Relaxed structures: I4/mcm V5Si3(110) on P63/mmc Ti(10-11)

3 cells of V5Si3(110) on 6 of Ti(10-11), with [1-11] along [01-1-1]; the film is strained by +2.2% and −2.1% in the plane and +0.2% along its normal. The learned potential PET-MAD placed the film on the substrate, for up to three pairs of terminations. DFT then relaxed up to 6 Å on each side of the interface, with the rest of the substrate held and the rest of the film rigid, and the same atoms of each slab alone.

The interface (36 Si, 72 Ti and 60 V atoms), relaxed in r2SCAN+rVV10:
168
Lattice="-4.395 5.2863 0 -8.79 -10.5726 0 0 0 38.4" pbc="T T F"
Ti -11.728 -5.401 6.521
Ti -8.798 -5.4 6.521
Ti -5.868 -5.401 6.521
Ti -7.333 -0.114 6.521
Ti -4.403 -0.114 6.521
Ti -1.474 -0.114 6.521
Ti -10.266 -7.837 6.907
Ti -7.336 -7.837 6.907
Ti -8.801 -2.551 6.907
Ti -5.871 -2.551 6.907
Ti -2.941 -2.551 6.907
Ti -4.406 2.736 6.907
Ti -8.789 -9.565 8.548
Ti -10.254 -4.278 8.548
Ti -7.324 -4.278 8.548
Ti -4.394 -4.278 8.548
Ti -5.859 1.008 8.548
Ti -2.929 1.008 8.548
Ti -11.724 -6.689 8.98
Ti -8.794 -6.689 8.98
Ti -5.864 -6.689 8.98
Ti -7.329 -1.403 8.98
Ti -4.399 -1.403 8.98
Ti -1.469 -1.403 8.98
Ti -10.256 -8.329 10.814
Ti -7.326 -8.329 10.814
Ti -8.791 -3.043 10.814
Ti -5.861 -3.043 10.814
Ti -2.931 -3.043 10.814
Ti -4.396 2.244 10.814
Ti -10.255 -5.483 11.183
Ti -7.325 -5.483 11.183
Ti -8.79 -0.197 11.183
Ti -5.86 -0.197 11.183
Ti -2.93 -0.197 11.183
Ti -4.395 5.09 11.183
Ti -8.79 -7.111 13.038
Ti -10.255 -1.825 13.038
Ti -7.325 -1.825 13.038
Ti -4.395 -1.825 13.038
Ti -5.86 3.461 13.038
Ti -2.93 3.461 13.038
Ti -8.77 -4.314 13.332
Ti -5.823 -4.299 13.412
Ti -11.713 -4.223 13.387
Ti -7.381 0.998 13.355
Ti -1.469 1.066 13.38
Ti -4.384 0.997 13.522
Ti -10.276 -5.819 15.205
Ti -7.307 -5.861 15.32
Ti -6.057 -0.732 15.301
Ti -2.679 -0.634 15.32
Ti -4.383 4.814 15.259
Ti -7.399 -3.142 15.411
Ti -4.362 -3.035 15.444
Ti -5.941 2.186 15.501
Ti -2.793 2.328 15.539
Ti -10.329 -3.099 15.563
Ti -8.782 -0.627 15.943
Ti -8.776 -8.138 16.02
Ti -4.367 0.589 16.762
Ti -9.105 -5.591 17.547
Ti -11.829 -4.64 17.661
Ti -5.847 -4.252 17.677
Ti -8.402 -3.041 17.684
Ti -3.548 -1.925 17.695
Ti -5.066 3.436 17.703
Ti -6.485 -6.971 17.952
Ti -6.276 -1.615 18.005
Ti -1.889 0.468 17.966
Ti -11.121 -7.376 18.166
Ti -6.661 0.984 18.175
Si -8.703 -7.862 18.747
Si -8.645 -0.622 18.747
Si -4.127 1.472 19.056
V -4.654 -0.813 19.846
V -8.12 -5.436 19.898
Si -10.773 -5.09 19.929
V -4.005 -3.457 19.902
Si -6.631 -3.301 19.935
Si -2.133 -1.395 19.897
V -9.099 -9.951 20.032
V -9.209 -2.935 19.972
V -3.879 3.664 20.115
V -5.718 -5.46 20.729
V -7.226 -8.095 20.768
V -7.205 -0.971 20.764
V -10.024 -7.241 20.873
V -2.751 0.821 20.947
V -5.772 1.71 20.897
V -5.427 -2.694 22.134
Si -7.878 -6.152 22.192
V -11.915 -5.425 22.218
V -9.773 -4.542 22.183
V -7.564 -3.669 22.188
Si -9.452 -2.046 22.202
V -3.176 -1.876 22.187
V -1.016 -0.979 22.194
Si -5.033 -0.252 22.188
Si -7.958 0.944 22.158
Si -9.378 -9.108 22.276
Si -3.537 2.697 22.288
V -7.249 -8.098 23.532
V -10.083 -7.114 23.532
V -5.695 -5.353 23.516
V -7.262 -1.012 23.499
V -2.854 0.722 23.546
V -5.723 1.691 23.514
Si -10.841 -4.95 24.397
Si -6.467 -3.18 24.365
Si -2.091 -1.44 24.39
V -8.235 -5.31 24.498
V -3.868 -3.551 24.497
V -9.086 -2.844 24.502
V -4.711 -1.074 24.499
V -9.08 -9.895 24.552
V -3.859 3.507 24.55
Si -8.674 -7.602 25.508
Si -6.477 -6.719 25.49
Si -8.674 -0.553 25.508
Si -6.477 0.33 25.49
Si -4.279 1.209 25.508
Si -2.082 2.092 25.49
V -10.45 -6.198 26.495
V -6.055 -4.436 26.495
V -11.29 -3.716 26.495
V -6.895 -1.954 26.495
V -2.5 -0.192 26.495
V -6.055 2.613 26.495
Si -8.674 -4.076 26.625
Si -4.279 -2.314 26.625
Si -4.279 4.734 26.625
V -9.451 -8.952 27.476
V -7.898 -6.249 27.473
V -9.451 -1.903 27.476
V -5.056 -0.141 27.476
V -7.898 0.8 27.473
V -3.503 2.562 27.473
Si -7.213 -8.216 28.787
Si -10.139 -6.987 28.788
V -11.993 -5.375 28.841
Si -5.744 -5.225 28.788
V -9.749 -4.541 28.843
V -7.598 -3.613 28.841
V -5.354 -2.779 28.843
V -3.204 -1.851 28.841
Si -7.213 -1.167 28.787
V -0.959 -1.017 28.843
Si -2.818 0.595 28.787
Si -5.744 1.823 28.788
V -9.415 -8.962 30.052
V -7.93 -6.241 30.053
V -9.415 -1.913 30.052
V -5.02 -0.151 30.052
V -7.93 0.807 30.053
V -3.535 2.57 30.053
V -10.381 -6.218 31.066
V -5.986 -4.456 31.066
Si -8.667 -4.074 31.109
V -11.343 -3.686 31.067
Si -4.272 -2.312 31.109
V -6.948 -1.924 31.067
V -2.553 -0.162 31.067
V -5.986 2.593 31.066
Si -4.272 4.736 31.109
Si -6.476 -6.712 31.981
Si -6.476 0.337 31.981
Si -2.081 2.099 31.981

The strained slab of I4/mcm V5Si3(110) alone (36 Si and 60 V atoms), relaxed in r2SCAN+rVV10:
96
Lattice="-4.395 5.2863 0 -8.79 -10.5726 0 0 0 26.88" pbc="T T F"
Si -8.688 -7.615 6.98
Si -8.687 -0.567 6.98
Si -4.293 1.196 6.98
Si -10.879 -4.972 7.832
Si -6.484 -3.21 7.833
Si -2.089 -1.448 7.833
V -9.164 -9.894 7.87
V -8.197 -5.337 7.87
V -3.802 -3.575 7.87
V -9.165 -2.846 7.87
V -4.77 -1.083 7.87
V -3.802 3.474 7.87
V -7.191 -8.091 8.868
V -10.177 -7.14 8.872
V -5.782 -5.378 8.871
V -7.191 -1.042 8.869
V -2.796 0.72 8.869
V -5.782 1.671 8.872
Si -9.405 -9.099 10.142
Si -7.963 -6.132 10.142
V -11.966 -5.443 10.122
V -9.798 -4.501 10.123
V -7.571 -3.681 10.122
V -5.403 -2.739 10.123
Si -9.405 -2.051 10.142
V -3.176 -1.919 10.122
V -1.008 -0.977 10.123
Si -5.01 -0.289 10.142
Si -7.964 0.916 10.142
Si -3.569 2.678 10.142
V -7.274 -8.096 11.454
V -10.095 -7.135 11.454
V -5.7 -5.373 11.454
V -7.274 -1.048 11.454
V -2.879 0.714 11.454
V -5.7 1.675 11.454
Si -10.883 -4.973 12.32
Si -6.488 -3.211 12.32
Si -2.093 -1.449 12.32
V -9.103 -9.902 12.45
V -9.103 -2.854 12.45
V -4.708 -1.092 12.45
V -8.267 -5.329 12.451
V -3.872 -3.567 12.451
V -3.872 3.482 12.451
Si -8.685 -7.617 13.442
Si -6.487 -6.734 13.425
Si -8.685 -0.568 13.442
Si -6.487 0.314 13.425
Si -4.29 1.194 13.442
Si -2.092 2.077 13.425
V -10.461 -6.213 14.429
V -6.066 -4.451 14.429
V -11.301 -3.732 14.429
V -6.906 -1.969 14.429
V -2.511 -0.207 14.429
V -6.066 2.598 14.429
Si -8.685 -4.091 14.559
Si -4.29 -2.329 14.559
Si -4.29 4.719 14.559
V -9.462 -8.967 15.41
V -7.909 -6.264 15.407
V -9.462 -1.918 15.41
V -5.067 -0.156 15.41
V -7.909 0.785 15.407
V -3.514 2.547 15.407
Si -7.223 -8.231 16.721
Si -10.15 -7.002 16.722
Si -5.755 -5.24 16.722
Si -7.223 -1.182 16.721
Si -2.828 0.58 16.721
Si -5.755 1.808 16.722
V -12.004 -5.39 16.775
V -9.759 -4.556 16.777
V -7.609 -3.628 16.775
V -5.364 -2.794 16.777
V -3.214 -1.866 16.775
V -0.969 -1.032 16.777
V -9.426 -8.977 17.986
V -7.941 -6.256 17.988
V -9.426 -1.928 17.986
V -5.031 -0.166 17.986
V -7.941 0.792 17.988
V -3.546 2.555 17.988
V -10.392 -6.233 19
V -5.997 -4.471 19
Si -8.678 -4.089 19.044
V -11.354 -3.701 19.001
Si -4.283 -2.327 19.044
V -6.959 -1.939 19.001
V -2.564 -0.177 19.001
V -5.997 2.578 19
Si -4.283 4.721 19.044
Si -6.486 -6.727 19.915
Si -6.487 0.322 19.915
Si -2.091 2.084 19.915

The interface (36 Si, 72 Ti and 60 V atoms), relaxed in r2SCAN+rVV10:
168
Lattice="-4.395 5.2863 0 -8.79 -10.5726 0 0 0 38.4" pbc="T T F"
Ti -11.728 -5.401 6.606
Ti -8.798 -5.4 6.606
Ti -5.868 -5.401 6.606
Ti -7.333 -0.114 6.606
Ti -4.403 -0.114 6.606
Ti -1.474 -0.114 6.606
Ti -10.266 -7.837 6.992
Ti -7.336 -7.837 6.992
Ti -8.801 -2.551 6.992
Ti -5.871 -2.551 6.992
Ti -2.941 -2.551 6.992
Ti -4.406 2.736 6.992
Ti -8.789 -9.565 8.633
Ti -10.254 -4.278 8.633
Ti -7.324 -4.278 8.633
Ti -4.394 -4.278 8.633
Ti -5.859 1.008 8.633
Ti -2.929 1.008 8.633
Ti -11.724 -6.689 9.065
Ti -8.794 -6.689 9.065
Ti -5.864 -6.689 9.065
Ti -7.329 -1.403 9.065
Ti -4.399 -1.403 9.065
Ti -1.469 -1.403 9.065
Ti -10.256 -8.329 10.899
Ti -7.326 -8.329 10.899
Ti -8.791 -3.043 10.899
Ti -5.861 -3.043 10.899
Ti -2.931 -3.043 10.899
Ti -4.396 2.244 10.899
Ti -10.255 -5.483 11.268
Ti -7.325 -5.483 11.268
Ti -8.79 -0.197 11.268
Ti -5.86 -0.197 11.268
Ti -2.93 -0.197 11.268
Ti -4.395 5.09 11.268
Ti -8.79 -7.111 13.123
Ti -10.255 -1.825 13.123
Ti -7.325 -1.825 13.123
Ti -4.395 -1.825 13.123
Ti -5.86 3.461 13.123
Ti -2.93 3.461 13.123
Ti -5.857 -4.248 13.437
Ti -11.74 -4.301 13.492
Ti -8.805 -4.31 13.494
Ti -4.391 1.022 13.491
Ti -1.451 1.016 13.542
Ti -7.32 1.065 13.466
Ti -5.944 -0.565 15.282
Ti -2.963 -0.62 15.345
Ti -8.788 -0.506 15.305
Ti -10.264 -5.903 15.426
Ti -7.243 -5.838 15.357
Ti -4.388 4.666 15.548
Ti -7.253 -3.065 15.57
Ti -10.257 -3.025 15.573
Ti -8.728 -8.311 15.661
Ti -5.907 2.243 15.749
Ti -3.01 2.24 15.66
Ti -4.36 -3.02 15.797
Ti -8.745 -4.554 17.42
Ti -1.501 0.812 17.449
Ti -4.357 0.427 17.487
Ti -11.666 -4.497 17.649
Ti -8.836 -1.767 17.619
Ti -5.94 -1.801 17.662
Ti -7.386 -7.008 17.854
Ti -5.976 -4.548 17.969
Ti -2.542 -1.827 18.047
Ti -7.44 0.634 17.965
Ti -10.22 -6.675 18.108
Ti -4.041 3.073 18.17
V -9.81 -8.34 19.725
V -0.204 -0.087 19.685
Si -2.868 0.256 19.688
V -5.533 -6.373 19.826
V -9.148 -3.479 19.754
V -4.58 -1.757 19.809
Si -7.3 -1.354 19.78
V -5.533 0.65 19.803
Si -7.272 -8.501 19.889
V -8.065 -6.188 20.417
V -10.809 -5.446 20.523
V -3.715 -4.466 20.645
V -6.489 -3.596 20.621
V -2.021 -1.935 20.648
V -3.663 2.456 20.699
V -8.348 -8.952 22.044
Si -10.23 -7.357 21.962
Si -5.866 -5.546 22.029
Si -8.671 -4.361 21.981
V -10.562 -2.739 22.036
V -8.357 -1.875 22.018
V -6.195 -0.994 22.013
V -3.946 -0.146 21.981
V -1.787 0.742 21.975
Si -4.273 4.463 21.987
Si -4.327 -2.59 22.051
Si -5.828 1.444 22.05
V -8.065 -6.345 23.316
V -10.867 -5.37 23.308
V -6.49 -3.586 23.322
V -2.086 -1.828 23.318
V -8.034 0.706 23.33
V -3.658 2.469 23.294
Si -7.26 -8.493 24.202
Si -7.275 -1.446 24.202
Si -2.864 0.323 24.181
V -9.882 -8.128 24.291
V -5.498 -6.367 24.313
V -9.041 -3.568 24.3
V -4.648 -1.804 24.332
V -0.248 -0.054 24.304
V -5.491 0.675 24.333
Si -11.661 -6.73 25.287
Si -9.463 -5.85 25.305
Si -7.266 -4.968 25.287
Si -5.069 -4.088 25.305
Si -2.871 -3.205 25.287
Si -5.069 2.96 25.305
V -7.685 -7.251 26.292
V -11.24 -4.447 26.292
V -6.845 -2.684 26.292
V -2.45 -0.922 26.292
V -7.685 -0.203 26.292
V -3.29 1.559 26.292
Si -9.461 -9.373 26.413
Si -9.461 -2.325 26.413
Si -5.066 -0.563 26.413
V -10.239 -7.208 27.266
V -5.844 -5.446 27.266
V -8.688 -4.49 27.264
V -4.293 -2.728 27.264
V -5.844 1.603 27.266
V -4.293 4.32 27.264
V -8.383 -8.917 28.622
Si -8.021 -6.458 28.584
Si -10.908 -5.241 28.586
Si -6.513 -3.478 28.586
V -10.543 -2.782 28.62
V -8.383 -1.869 28.622
Si -2.118 -1.716 28.586
V -6.148 -1.02 28.62
V -3.988 -0.106 28.622
Si -8.021 0.59 28.584
V -1.753 0.742 28.62
Si -3.626 2.352 28.584
V -10.23 -7.209 29.896
V -5.835 -5.447 29.896
V -8.691 -4.489 29.897
V -4.296 -2.727 29.897
V -5.835 1.602 29.896
V -4.296 4.322 29.897
Si -9.463 -9.374 30.901
V -7.696 -7.251 30.857
V -11.225 -4.449 30.861
V -6.83 -2.686 30.861
Si -9.463 -2.325 30.901
V -2.435 -0.924 30.861
Si -5.068 -0.563 30.901
V -7.696 -0.203 30.857
V -3.301 1.56 30.857
Si -11.657 -6.732 31.892
Si -9.461 -5.85 31.889
Si -7.262 -4.97 31.892
Si -5.066 -4.088 31.889
Si -2.867 -3.208 31.892
Si -5.066 2.96 31.889

The strained slab of I4/mcm V5Si3(110) alone (36 Si and 60 V atoms), relaxed in r2SCAN+rVV10:
96
Lattice="-4.395 5.2863 0 -8.79 -10.5726 0 0 0 25.6" pbc="T T F"
Si -7.274 -8.471 6.697
Si -7.277 -1.424 6.698
Si -2.886 0.337 6.698
V -9.889 -8.304 6.815
V -5.496 -6.542 6.818
V -9.056 -3.36 6.817
V -4.663 -1.591 6.819
V -0.272 0.179 6.817
V -5.501 0.517 6.817
V -8.121 -6.397 7.819
V -10.824 -5.259 7.821
V -6.431 -3.498 7.819
V -2.038 -1.739 7.816
V -8.122 0.65 7.82
V -3.73 2.409 7.824
V -8.356 -8.902 9.027
Si -10.284 -7.357 9.001
Si -5.89 -5.595 9.003
Si -8.664 -4.302 9.003
V -10.592 -2.756 9.028
Si -4.269 -2.54 9.003
V -8.357 -1.855 9.027
V -6.197 -0.994 9.028
V -3.964 -0.092 9.028
V -1.804 0.768 9.027
Si -5.892 1.454 9.005
Si -4.271 4.509 9
V -8.083 -6.321 10.314
V -10.867 -5.337 10.314
V -6.471 -3.575 10.315
V -2.076 -1.812 10.314
V -8.084 0.727 10.315
V -3.688 2.49 10.315
Si -7.278 -8.473 11.215
Si -7.278 -1.424 11.215
Si -2.883 0.338 11.215
V -9.902 -8.114 11.335
V -5.507 -6.352 11.335
V -9.049 -3.543 11.335
V -4.654 -1.781 11.334
V -0.259 -0.019 11.334
V -5.508 0.696 11.335
Si -11.673 -6.709 12.307
Si -9.475 -5.83 12.325
Si -7.278 -4.947 12.307
Si -5.08 -4.068 12.325
Si -2.883 -3.185 12.307
Si -5.08 2.981 12.325
V -7.696 -7.231 13.312
V -11.252 -4.426 13.312
V -6.857 -2.664 13.312
V -2.462 -0.902 13.312
V -7.696 -0.182 13.312
V -3.301 1.58 13.312
Si -9.473 -9.352 13.432
Si -9.473 -2.304 13.432
Si -5.078 -0.542 13.432
V -10.25 -7.187 14.286
V -5.855 -5.425 14.286
V -8.7 -4.47 14.284
V -4.305 -2.708 14.284
V -5.855 1.623 14.286
V -4.305 4.341 14.284
V -8.395 -8.896 15.642
Si -8.032 -6.438 15.604
Si -10.919 -5.22 15.606
Si -6.524 -3.458 15.606
V -10.555 -2.762 15.64
V -8.395 -1.848 15.642
Si -2.129 -1.696 15.606
V -6.16 -1 15.64
V -4 -0.086 15.642
Si -8.032 0.611 15.604
V -1.764 0.762 15.64
Si -3.637 2.373 15.604
V -10.242 -7.188 16.916
V -5.847 -5.426 16.916
V -8.702 -4.468 16.917
V -4.307 -2.706 16.917
V -5.847 1.622 16.916
V -4.307 4.342 16.917
Si -9.474 -9.353 17.921
V -7.708 -7.23 17.877
V -11.237 -4.428 17.881
V -6.842 -2.666 17.881
Si -9.474 -2.305 17.921
V -2.447 -0.904 17.881
Si -5.079 -0.542 17.921
V -7.708 -0.182 17.877
V -3.313 1.58 17.877
Si -11.669 -6.712 18.912
Si -9.473 -5.83 18.909
Si -7.274 -4.95 18.912
Si -5.078 -4.067 18.909
Si -2.879 -3.188 18.912
Si -5.078 2.981 18.909

The interface (36 Si, 72 Ti and 60 V atoms), relaxed in r2SCAN+rVV10:
168
Lattice="-4.395 5.2863 0 -8.79 -10.5726 0 0 0 38.4" pbc="T T F"
Ti -11.728 -5.401 6.728
Ti -8.798 -5.4 6.728
Ti -5.868 -5.401 6.728
Ti -7.333 -0.114 6.728
Ti -4.403 -0.114 6.728
Ti -1.474 -0.114 6.728
Ti -10.266 -7.837 7.113
Ti -7.336 -7.837 7.113
Ti -8.801 -2.551 7.113
Ti -5.871 -2.551 7.113
Ti -2.941 -2.551 7.113
Ti -4.406 2.736 7.113
Ti -8.789 -9.565 8.755
Ti -10.254 -4.278 8.755
Ti -7.324 -4.278 8.755
Ti -4.394 -4.278 8.755
Ti -5.859 1.008 8.755
Ti -2.929 1.008 8.755
Ti -11.724 -6.689 9.186
Ti -8.794 -6.689 9.186
Ti -5.864 -6.689 9.186
Ti -7.329 -1.403 9.186
Ti -4.399 -1.403 9.186
Ti -1.469 -1.403 9.186
Ti -10.256 -8.329 11.021
Ti -7.326 -8.329 11.021
Ti -8.791 -3.043 11.021
Ti -5.861 -3.043 11.021
Ti -2.931 -3.043 11.021
Ti -4.396 2.244 11.021
Ti -10.255 -5.483 11.389
Ti -7.325 -5.483 11.389
Ti -8.79 -0.197 11.389
Ti -5.86 -0.197 11.389
Ti -2.93 -0.197 11.389
Ti -4.395 5.09 11.389
Ti -8.79 -7.111 13.244
Ti -10.255 -1.825 13.244
Ti -7.325 -1.825 13.244
Ti -4.395 -1.825 13.244
Ti -5.86 3.461 13.244
Ti -2.93 3.461 13.244
Ti -7.312 1.083 13.536
Ti -11.667 -4.258 13.625
Ti -8.778 -4.295 13.628
Ti -5.897 -4.25 13.557
Ti -4.347 1.024 13.653
Ti -1.418 1.001 13.66
Ti -8.78 -0.545 15.224
Ti -5.983 -0.539 15.316
Ti -3.003 -0.717 15.461
Ti -4.258 4.683 15.495
Ti -7.212 -5.89 15.609
Ti -10.164 -5.84 15.66
Ti -7.313 -3.117 15.751
Ti -2.796 2.247 15.766
Ti -8.666 -8.316 15.88
Ti -4.299 -3.176 15.923
Ti -10.204 -3.022 15.856
Ti -5.865 2.301 15.866
Ti -1.459 0.324 17.428
Ti -4.306 0.614 17.42
Ti -5.813 -1.727 17.59
Ti -8.645 -1.378 17.553
Ti -8.809 -4.432 18.002
Ti -10.162 -7.252 18.148
Ti -11.877 -5.026 18.112
Ti -5.745 -4.287 18.081
Ti -4.408 3.227 18.116
Ti -7.007 -6.609 18.319
Ti -7.056 0.766 18.33
Ti -3.041 -1.806 18.403
Si -2.877 0.575 19.54
Si -9.414 -9.243 19.578
Si -9.406 -2.47 19.615
Si -7.224 -1.556 19.636
Si -5.035 -0.486 19.596
Si -7.216 -8.518 19.774
Si -11.679 -6.69 20.424
Si -7.197 -4.91 20.424
V -4.628 -5.336 20.467
V -5.373 -2.854 20.515
V -1.101 -0.989 20.464
V -4.698 1.832 20.546
V -8.977 -6.977 20.596
V -9.863 -4.724 20.571
Si -2.846 -3.181 20.603
V -6.422 -7.074 21.534
V -3.574 -0.979 21.507
V -6.474 -0.057 21.535
V -12.453 -4.573 21.556
V -7.992 -2.802 21.633
V -2.077 1.75 21.573
V -10.556 -6.26 22.785
V -8.293 -5.385 22.78
V -6.156 -4.481 22.788
Si -10.192 -3.796 22.839
V -3.912 -3.635 22.817
Si -5.758 -2.022 22.821
Si -8.678 -0.778 22.816
Si -1.393 -0.264 22.813
Si -4.285 0.973 22.824
V -6.15 2.584 22.813
V -3.91 3.43 22.791
Si -8.664 -7.854 22.853
V -8.004 -2.768 24.131
V -3.604 -1.002 24.143
V -6.458 -0.052 24.143
V -2.051 1.716 24.131
V -6.445 -7.098 24.163
V -12.396 -4.54 24.166
Si -11.622 -6.696 25.01
Si -7.227 -4.934 25.01
Si -2.832 -3.172 25.01
V -9.004 -7.055 25.131
V -4.609 -5.293 25.131
V -9.847 -4.575 25.131
V -5.452 -2.813 25.131
V -1.056 -1.051 25.131
V -4.609 1.755 25.131
Si -9.424 -9.34 26.137
Si -7.227 -8.458 26.119
Si -9.424 -2.292 26.137
Si -7.227 -1.409 26.119
Si -5.029 -0.53 26.137
Si -2.832 0.353 26.119
V -6.804 -6.168 27.104
V -12.042 -5.462 27.102
V -7.647 -3.7 27.102
V -3.252 -1.938 27.102
V -6.804 0.881 27.104
V -2.409 2.643 27.104
Si -9.424 -5.815 27.242
Si -5.029 -4.053 27.242
Si -5.029 2.995 27.242
V -8.629 -7.979 28.104
V -10.219 -3.651 28.104
V -5.824 -1.889 28.104
V -8.629 -0.93 28.104
V -1.429 -0.127 28.104
V -4.234 0.832 28.104
Si -6.44 -6.948 29.407
V -8.34 -5.369 29.45
Si -12.409 -4.685 29.404
V -3.945 -3.607 29.45
Si -8.014 -2.923 29.404
Si -3.619 -1.161 29.404
Si -6.44 0.101 29.407
Si -2.045 1.863 29.407
V -3.945 3.442 29.45
V -10.507 -6.264 29.452
V -6.112 -4.502 29.452
V -6.112 2.547 29.452
V -8.606 -7.93 30.656
V -10.234 -3.705 30.651
V -5.839 -1.943 30.651
V -8.606 -0.882 30.656
V -1.444 -0.181 30.651
V -4.211 0.88 30.656
V -6.773 -6.083 31.608
V -12.069 -5.529 31.609
V -7.674 -3.767 31.609
V -3.279 -2.005 31.609
V -6.773 0.966 31.608
V -2.378 2.728 31.608
Si -9.417 -5.815 31.753
Si -5.022 -4.053 31.753
Si -5.022 2.995 31.753

The strained slab of I4/mcm V5Si3(110) alone (36 Si and 60 V atoms), relaxed in r2SCAN+rVV10:
96
Lattice="-4.395 5.2863 0 -8.79 -10.5726 0 0 0 25.6" pbc="T T F"
Si -9.409 -9.335 6.687
Si -7.212 -8.454 6.67
Si -9.409 -2.287 6.687
Si -7.212 -1.406 6.67
Si -5.014 -0.525 6.687
Si -2.817 0.356 6.67
V -8.982 -7.033 7.736
Si -11.607 -6.692 7.669
V -4.587 -5.271 7.736
Si -7.212 -4.93 7.669
V -9.836 -4.59 7.736
Si -2.817 -3.168 7.669
V -5.441 -2.828 7.736
V -1.046 -1.066 7.736
V -4.587 1.778 7.736
V -6.472 -7.079 8.645
V -12.346 -4.543 8.645
V -7.951 -2.781 8.645
V -3.556 -1.019 8.645
V -6.472 -0.031 8.644
V -2.077 1.731 8.645
Si -8.655 -7.865 9.985
V -10.524 -6.232 9.967
V -8.295 -5.391 9.967
V -6.129 -4.47 9.967
Si -10.163 -3.757 9.985
V -3.9 -3.628 9.967
Si -5.768 -1.995 9.985
Si -8.655 -0.817 9.985
Si -1.373 -0.233 9.985
Si -4.261 0.945 9.985
V -6.128 2.578 9.967
V -3.9 3.42 9.967
V -6.434 -7.093 11.324
V -12.384 -4.529 11.324
V -7.989 -2.767 11.324
V -3.594 -1.005 11.324
V -6.434 -0.045 11.324
V -2.039 1.717 11.324
Si -11.607 -6.692 12.169
Si -7.212 -4.93 12.169
Si -2.817 -3.168 12.169
V -8.988 -7.051 12.289
V -4.593 -5.289 12.289
V -9.831 -4.571 12.289
V -5.436 -2.809 12.289
V -1.041 -1.047 12.289
V -4.593 1.759 12.289
Si -9.409 -9.336 13.295
Si -7.212 -8.454 13.278
Si -9.409 -2.288 13.295
Si -7.212 -1.405 13.278
Si -5.014 -0.526 13.295
Si -2.817 0.357 13.278
V -6.789 -6.164 14.262
V -12.027 -5.458 14.261
V -7.632 -3.696 14.261
V -3.237 -1.934 14.261
V -6.789 0.885 14.262
V -2.394 2.647 14.262
Si -9.409 -5.811 14.401
Si -5.014 -4.049 14.401
Si -5.014 2.999 14.401
V -8.614 -7.975 15.263
V -10.204 -3.647 15.263
V -5.809 -1.885 15.263
V -8.614 -0.926 15.263
V -1.414 -0.123 15.263
V -4.219 0.836 15.263
Si -6.425 -6.944 16.565
V -10.492 -6.26 16.611
V -8.325 -5.365 16.608
Si -12.394 -4.681 16.563
V -6.097 -4.497 16.611
V -3.93 -3.603 16.608
Si -7.999 -2.919 16.563
Si -3.604 -1.157 16.563
Si -6.425 0.105 16.565
Si -2.03 1.867 16.565
V -6.097 2.551 16.611
V -3.93 3.446 16.608
V -8.591 -7.926 17.814
V -10.219 -3.701 17.81
V -5.824 -1.939 17.81
V -8.591 -0.878 17.814
V -1.429 -0.177 17.81
V -4.196 0.884 17.814
V -6.758 -6.079 18.766
V -12.054 -5.525 18.768
V -7.659 -3.763 18.768
V -3.264 -2.001 18.768
V -6.758 0.97 18.766
V -2.363 2.732 18.766
Si -9.402 -5.811 18.912
Si -5.007 -4.049 18.912
Si -5.007 2.999 18.912
